Relaxed surfaces of NaCa3Mn8Si8 (P4/mmm)

Miller indices refer to the conventional cell with roughly a = 5.5 Å, c = 10.2 Å. A slab's termination, or an adsorbate's site, needn't be the most stable one. Unless it was free, the lattice is the bulk crystal's, which may come from another functional.

A (001) slab (6 Ca, 16 Mn, 2 Na and 16 Si atoms), relaxed in PBEsol:
40
Lattice="5.4546 0 0 0 10.9091 0 0 0 25.4105" pbc="T T F"
Na 0 0.102 7.632
Ca 2.727 8.108 7.681
Si 0 8.143 8.72
Si 2.727 0.003 8.823
Si 0 2.805 8.901
Si 2.727 5.4 8.869
Mn 1.371 1.379 10.091
Mn 4.083 1.379 10.091
Mn 1.33 6.802 10.093
Mn 4.124 6.802 10.093
Mn 1.333 9.529 10.069
Mn 4.121 9.529 10.069
Mn 1.368 4.104 10.16
Mn 4.086 4.104 10.16
Si 0 0.008 11.398
Si 2.727 2.724 11.45
Si 2.727 8.171 11.384
Si 0 5.456 11.466
Ca 0 2.73 12.712
Ca 2.727 5.451 12.729
Ca 0 8.184 12.698
Ca 2.727 10.905 12.681
Si 0 0.001 13.944
Si 2.727 2.717 14.026
Si 0 5.463 14.012
Si 2.727 8.178 13.961
Mn 1.331 1.347 15.317
Mn 4.124 1.347 15.317
Mn 1.333 4.074 15.341
Mn 4.121 4.074 15.341
Mn 1.371 6.834 15.319
Mn 4.083 6.834 15.319
Mn 1.368 9.559 15.251
Mn 4.086 9.559 15.251
Si 0 8.259 16.51
Si 2.727 10.855 16.542
Si 2.727 5.458 16.588
Si 0 2.688 16.69
Ca 2.727 2.653 17.729
Na 0 5.557 17.779

A (001) slab (3 Ca, 8 Mn, 1 Na and 8 Si atoms, net moment 0.3 μB), relaxed in PBEsol with the first 10 atoms held:
20
Lattice="5.4546 0 0 0 5.4546 0 0 0 24.1474" pbc="T T F"
Mn 1.352 1.352 10.102
Mn 4.103 1.352 10.102
Mn 1.352 4.103 10.102
Mn 4.103 4.103 10.102
Si 0 0 11.44
Si 2.727 2.727 11.409
Ca 2.727 0 12.705
Ca 0 2.727 12.705
Si 0 0 13.971
Si 2.727 2.727 14.002
Na 0 0 7.57
Ca 2.727 2.727 7.648
Si 2.727 0 8.776
Si 0 2.727 8.776
Mn 1.36 1.36 15.296
Mn 4.095 1.36 15.296
Mn 1.36 4.095 15.296
Mn 4.095 4.095 15.296
Si 2.727 0 16.524
Si 0 2.727 16.524

A (114) slab (15 Ca, 40 Mn, 5 Na and 40 Si atoms, net moment 0.2 μB), relaxed in PBEsol with the first 30 atoms held:
100
Lattice="7.7139 0 0 0 18.6005 0 0 0 25.852" pbc="T T F"
Ca 0 9.003 11.849
Na 3.857 9.003 11.849
Si 1.928 11.308 11.819
Si 5.785 11.308 11.819
Mn 1.912 13.65 11.844
Mn 5.802 13.65 11.844
Mn 1.912 4.357 11.854
Mn 5.802 4.357 11.854
Si 1.928 6.698 11.878
Si 5.785 6.698 11.878
Si 0 0.427 12.924
Si 3.857 0.41 12.899
Mn 3.857 2.743 12.94
Mn 0 2.771 12.922
Mn 3.857 12.037 12.93
Mn 0 12.064 12.912
Si 3.857 14.38 12.928
Ca 1.928 16.704 12.926
Ca 5.785 16.704 12.926
Si 0 14.398 12.953
Mn 1.945 1.157 14.008
Mn 5.769 1.157 14.008
Si 1.928 3.499 14.033
Si 5.785 3.499 14.033
Na 0 5.804 14.003
Ca 3.857 5.804 14.003
Si 1.928 8.109 13.974
Si 5.785 8.109 13.974
Mn 1.945 10.451 13.998
Mn 5.769 10.451 13.998
Si 1.929 17.737 7.514
Si 5.785 17.737 7.514
Na 3.857 15.514 7.602
Mn 1.936 1.43 7.655
Mn 5.778 1.43 7.655
Ca 0 15.531 7.668
Si 3.857 2.249 8.642
Si 0 2.259 8.611
Ca 1.929 4.566 8.601
Ca 5.785 4.566 8.601
Si 3.857 6.831 8.609
Mn 0 18.485 8.584
Mn 3.857 18.466 8.594
Si 0 6.833 8.668
Mn 0 9.137 8.735
Mn 3.857 9.128 8.758
Mn 1.947 7.567 9.698
Mn 5.767 7.567 9.698
Si 1.937 9.947 9.721
Si 5.777 9.947 9.721
Na 0 12.238 9.65
Ca 3.857 12.236 9.712
Si 1.923 14.524 9.693
Si 5.791 14.524 9.693
Mn 1.942 16.856 9.677
Mn 5.772 16.856 9.677
Si 0 3.596 10.736
Ca 1.923 1.321 10.785
Ca 5.791 1.321 10.785
Si 3.857 3.612 10.769
Mn 0 5.926 10.8
Mn 3.857 5.951 10.769
Mn 0 15.241 10.773
Mn 3.857 15.261 10.753
Si 0 17.586 10.759
Si 3.857 17.6 10.775
Mn 3.857 8.884 15.047
Si 0 15.795 15.047
Si 3.857 15.796 15.036
Mn 0 8.857 15.081
Si 0 11.195 15.091
Si 3.857 11.214 15.124
Ca 1.93 13.485 15.082
Ca 5.784 13.485 15.082
Mn 0 18.125 15.081
Mn 3.857 18.133 15.061
Si 1.936 0.195 16.122
Si 5.778 0.195 16.122
Si 1.92 4.843 16.131
Si 5.794 4.843 16.131
Mn 1.932 16.528 16.104
Mn 5.782 16.528 16.104
Ca 0 2.527 16.174
Mn 1.909 7.23 16.151
Mn 5.805 7.23 16.151
Na 3.857 2.504 16.28
Mn 0 5.666 17.099
Mn 3.857 5.661 17.119
Si 0 7.967 17.233
Si 3.857 7.968 17.171
Si 0 12.562 17.24
Mn 0 14.945 17.227
Mn 3.857 14.951 17.226
Ca 1.93 10.248 17.254
Ca 5.784 10.248 17.254
Si 3.857 12.571 17.265
Mn 1.918 13.407 18.24
Mn 5.795 13.407 18.24
Si 1.927 15.722 18.206
Si 5.787 15.722 18.206

A (113) slab (12 Ca, 32 Mn, 4 Na and 32 Si atoms), relaxed in PBEsol:
80
Lattice="7.7139 0 0 3.857 15.5514 0 0 0 24.0527" pbc="T T F"
Mn 3.857 6.644 7.648
Mn 5.781 14.414 7.619
Mn 9.647 14.414 7.619
Mn 7.714 6.644 7.67
Si 7.714 4.348 7.828
Si 3.857 4.351 7.88
Si 5.778 12.131 7.887
Si 9.65 12.131 7.887
Na 3.857 9.863 8.037
Ca 1.927 2.098 8.125
Ca 5.787 2.098 8.125
Ca 7.714 9.858 8.149
Si 1.923 7.586 8.515
Si 5.791 7.586 8.515
Si 3.857 15.36 8.485
Si 7.714 15.362 8.467
Mn 1.911 5.223 8.807
Mn 5.803 5.223 8.807
Mn 3.857 13 8.802
Mn 7.714 13.008 8.781
Mn 3.857 3.753 10.117
Mn 7.714 3.772 10.085
Mn 5.772 11.516 10.109
Mn 9.656 11.516 10.109
Si 3.857 1.436 10.373
Si 7.714 1.453 10.393
Si 5.785 9.198 10.405
Si 9.643 9.198 10.405
Ca 5.79 14.726 10.74
Ca 9.638 14.726 10.74
Ca 3.857 6.951 10.756
Na 7.714 6.952 10.763
Si 1.929 4.663 11.085
Si 5.784 4.663 11.085
Si 3.857 12.436 11.077
Si 7.714 12.419 11.059
Mn 1.941 2.345 11.367
Mn 5.772 2.345 11.367
Mn 3.857 10.12 11.387
Mn 7.714 10.099 11.399
Mn 3.857 0.916 12.654
Mn 7.714 0.894 12.666
Mn 5.798 8.67 12.686
Mn 9.63 8.67 12.686
Si 1.927 6.352 12.968
Si 5.787 6.352 12.968
Si 3.857 14.13 12.975
Si 7.714 14.147 12.994
Na 3.857 4.063 13.291
Ca 7.714 4.064 13.297
Ca 5.79 11.84 13.312
Ca 9.638 11.84 13.312
Si 1.928 1.817 13.648
Si 5.786 1.817 13.648
Si 3.857 9.562 13.66
Si 7.714 9.579 13.68
Mn 7.714 7.262 13.936
Mn 5.772 15.05 13.944
Mn 9.656 15.05 13.944
Mn 3.857 7.243 13.967
Mn 1.946 5.792 15.246
Mn 5.768 5.792 15.246
Mn 3.857 13.567 15.251
Mn 7.714 13.558 15.271
Si 1.934 3.429 15.538
Si 5.78 3.429 15.538
Si 3.857 11.207 15.568
Si 7.714 11.204 15.585
Ca 3.857 1.157 15.904
Ca 5.784 8.917 15.928
Ca 9.644 8.917 15.928
Na 7.714 1.15 16.003
Si 3.857 6.667 16.225
Si 7.714 6.663 16.173
Si 5.778 14.436 16.166
Si 9.65 14.436 16.166
Mn 3.857 4.371 16.383
Mn 7.714 4.371 16.406
Mn 5.781 12.153 16.433
Mn 9.647 12.153 16.433
